Relaxed point defects in CoNiSi4 (R-3m)

Each is one defect in a periodic cell, named by the atoms that it adds and removes. Nearby atoms may have rearranged, and its site needn't be the most stable one. Unless it was free, the lattice is the bulk crystal's, which may come from another functional.

Au in place of one Co atom (AuCo10Ni11Si44), relaxed in r2SCAN:
66
Lattice="-7.5443 -2.1778 6.1576 -1.8861 -7.6224 -6.1576 7.5443 -6.5335 0" pbc="T T T"
Si 0.146 -8.798 -5.36
Si -0.004 -10.902 -3.873
Si 3.754 -10.879 -3.877
Si 1.899 -7.61 -3.873
Si -1.886 -7.621 -3.694
Ni 1.887 -11.975 -3.078
Ni -3.785 -8.72 -3.064
Ni 0.014 -8.719 -3.061
Ni 3.771 -8.712 -3.08
Ni -1.886 -5.43 -3.066
Si -0.001 -13.05 -2.282
Si -5.651 -9.817 -2.274
Si -1.885 -9.813 -2.262
Si 1.89 -9.805 -2.261
Si 5.64 -9.801 -2.274
Si -3.788 -6.526 -2.264
Si 0.013 -6.526 -2.261
Si -7.397 -8.623 -0.793
Si -0.002 -2.349 -0.791
Si -5.651 -11.978 -0.749
Si -1.884 -11.958 -0.746
Si 1.892 -11.965 -0.733
Si -3.765 -8.71 -0.725
Si 0.006 -8.712 -0.722
Si 3.757 -8.721 -0.748
Si -1.893 -5.452 -0.726
Si 1.879 -5.454 -0.734
Co -3.78 -13.048 -0.002
Co 0.011 -13.049 -0.006
Co -5.643 -9.798 0.006
Co -1.88 -9.798 0
Co 1.891 -9.798 0.006
Co -3.777 -6.536 -0.006
Co -0.006 -6.536 0
Co 3.757 -6.536 -0.006
Co -1.897 -3.285 0.006
Co 1.894 -3.286 0.002
Au 0 0 0
Si -3.765 -10.88 0.734
Si 0.007 -10.882 0.726
Si -5.644 -7.613 0.748
Si -1.892 -7.622 0.722
Si 1.879 -7.624 0.725
Si -3.778 -4.369 0.733
Si -0.002 -4.376 0.746
Si 3.765 -4.356 0.749
Si -1.885 -13.985 0.791
Si 5.511 -7.711 0.793
Si -1.899 -9.808 2.261
Si 1.902 -9.807 2.264
Si -7.527 -6.532 2.274
Si -3.776 -6.529 2.261
Si -0.001 -6.52 2.262
Si 3.765 -6.517 2.274
Si -1.885 -3.284 2.282
Ni 0 -10.904 3.066
Ni -5.657 -7.622 3.08
Ni -1.9 -7.615 3.061
Ni 1.899 -7.614 3.064
Ni -3.773 -4.359 3.078
Ni 0 -4.356 3.079
Si 0 -8.713 3.694
Si -3.785 -8.723 3.873
Si -5.64 -5.454 3.877
Si -1.882 -5.432 3.873
Si -2.032 -7.535 5.36

Au in place of one Ni atom (AuCo11Ni10Si44), relaxed in r2SCAN:
66
Lattice="-7.5443 -2.1778 6.1576 -1.8861 -7.6224 -6.1576 7.5443 -6.5335 0" pbc="T T T"
Co -1.875 -7.63 -6.122
Si 0.009 -8.715 -5.411
Si 0.003 -10.873 -3.887
Si 3.757 -10.898 -3.869
Si -1.875 -7.624 -3.862
Si 1.887 -7.626 -3.893
Ni -1.874 -11.955 -3.088
Ni 1.869 -11.984 -3.082
Ni -3.761 -8.714 -3.078
Ni 0.017 -8.705 -3.075
Ni 3.76 -8.735 -3.07
Ni -1.897 -5.442 -3.08
Si -0.001 -13.064 -2.264
Si -5.651 -9.788 -2.271
Si -1.871 -9.792 -2.288
Si 1.883 -9.816 -2.271
Si 5.658 -9.81 -2.266
Si -3.783 -6.532 -2.295
Si -0.007 -6.529 -2.292
Si 3.644 -6.611 -2.213
Si -5.671 -11.972 -0.727
Si -1.878 -11.984 -0.736
Si 1.877 -11.974 -0.746
Si -7.54 -8.707 -0.72
Si -3.78 -8.719 -0.747
Si 0.015 -8.717 -0.745
Si 3.774 -8.72 -0.722
Si -1.886 -5.432 -0.748
Si 1.888 -5.433 -0.737
Si -0.002 -2.184 -0.721
Co -3.776 -13.053 0.027
Co -0.002 -13.068 0.001
Co -5.656 -9.799 -0.001
Co -1.882 -9.814 -0.027
Co 1.886 -9.802 0.002
Co -3.784 -6.526 -0.035
Co 0.012 -6.526 -0.032
Co 3.76 -6.541 0.032
Co -1.886 -3.267 0
Co 1.886 -3.265 -0.002
Si -1.886 -7.622 0.578
Si -1.878 -14.148 0.747
Si -3.78 -10.883 0.736
Si 0.013 -10.895 0.727
Si -5.662 -7.627 0.72
Si 1.884 -7.634 0.737
Si 5.659 -7.635 0.748
Si 3.757 -4.35 0.745
Si -3.77 -4.349 0.721
Si -0.002 -4.347 0.722
Si -1.885 -9.952 2.218
Si -3.899 -6.454 2.209
Si 0.128 -6.456 2.213
Si 1.883 -9.792 2.267
Si -7.551 -6.546 2.271
Si 3.779 -6.538 2.292
Si -1.886 -3.257 2.266
Ni 0.014 -10.916 3.081
Ni -5.674 -7.626 3.069
Au -1.886 -7.622 3.079
Ni 1.902 -7.619 3.089
Ni -3.786 -4.328 3.076
Si 0.127 -8.791 3.948
Si -5.655 -5.453 3.891
Si -1.887 -5.293 3.94
Si -1.886 -7.623 5.58

Au in place of one Si atom (AuCo11Ni11Si43), relaxed in r2SCAN:
66
Lattice="-7.5443 -2.1778 6.1576 -1.8861 -7.6224 -6.1576 7.5443 -6.5335 0" pbc="T T T"
Si -0.036 -8.707 -5.398
Si 0.018 -10.927 -3.878
Si 3.768 -10.855 -3.879
Si 1.908 -7.625 -3.866
Au -1.888 -7.626 -3.813
Ni 1.913 -12.001 -3.084
Ni 3.804 -8.675 -3.066
Ni -3.94 -8.824 -3.012
Ni 0.165 -8.825 -3.012
Ni -1.88 -5.244 -3.026
Si 0.009 -13.067 -2.283
Si -1.886 -9.789 -2.29
Si 1.973 -9.838 -2.252
Si -3.74 -6.557 -2.293
Si -0.026 -6.552 -2.297
Si 5.681 -9.716 -2.238
Si -7.543 -8.706 -0.766
Si 0.004 -2.175 -0.759
Si -5.679 -11.982 -0.715
Si -1.887 -11.982 -0.737
Si 1.904 -11.99 -0.745
Si -3.791 -8.728 -0.715
Si 0.025 -8.73 -0.717
Si 3.793 -8.695 -0.718
Si -1.882 -5.422 -0.723
Si 1.873 -5.449 -0.748
Co -3.781 -13.061 0.007
Co 0.009 -13.071 -0.01
Co -5.682 -9.806 0.027
Co -1.883 -9.801 -0.004
Co 1.919 -9.814 0.013
Co -3.764 -6.539 -0.008
Co -0.004 -6.544 -0.013
Co 3.772 -6.514 -0.007
Co 1.868 -3.277 0.009
Co -1.874 -3.249 0.034
Si -1.888 -14.168 0.745
Si -3.777 -10.884 0.745
Si 0.012 -10.893 0.721
Si -5.658 -7.624 0.731
Si -1.889 -7.623 0.719
Si 1.891 -7.621 0.719
Si -0.005 -4.366 0.739
Si 3.766 -4.351 0.736
Si 5.674 -7.596 0.759
Si -3.755 -4.366 0.752
Si -1.872 -9.785 2.262
Si 1.901 -9.797 2.272
Si -7.529 -6.505 2.262
Si -3.793 -6.541 2.26
Si -0.015 -6.532 2.255
Si 3.756 -6.542 2.265
Si -1.907 -3.304 2.295
Ni -1.913 -7.604 3.048
Ni 1.868 -7.61 3.047
Ni 0.021 -10.867 3.053
Ni -5.674 -7.622 3.072
Ni -3.794 -4.391 3.098
Ni -0.001 -4.368 3.079
Si -0.015 -8.691 3.804
Si -3.782 -8.69 3.879
Si -5.678 -5.455 3.891
Si -1.893 -5.443 3.889
Si -3.854 -2.221 3.913
Si -1.899 -7.606 5.388
Co -0.008 -8.698 5.976
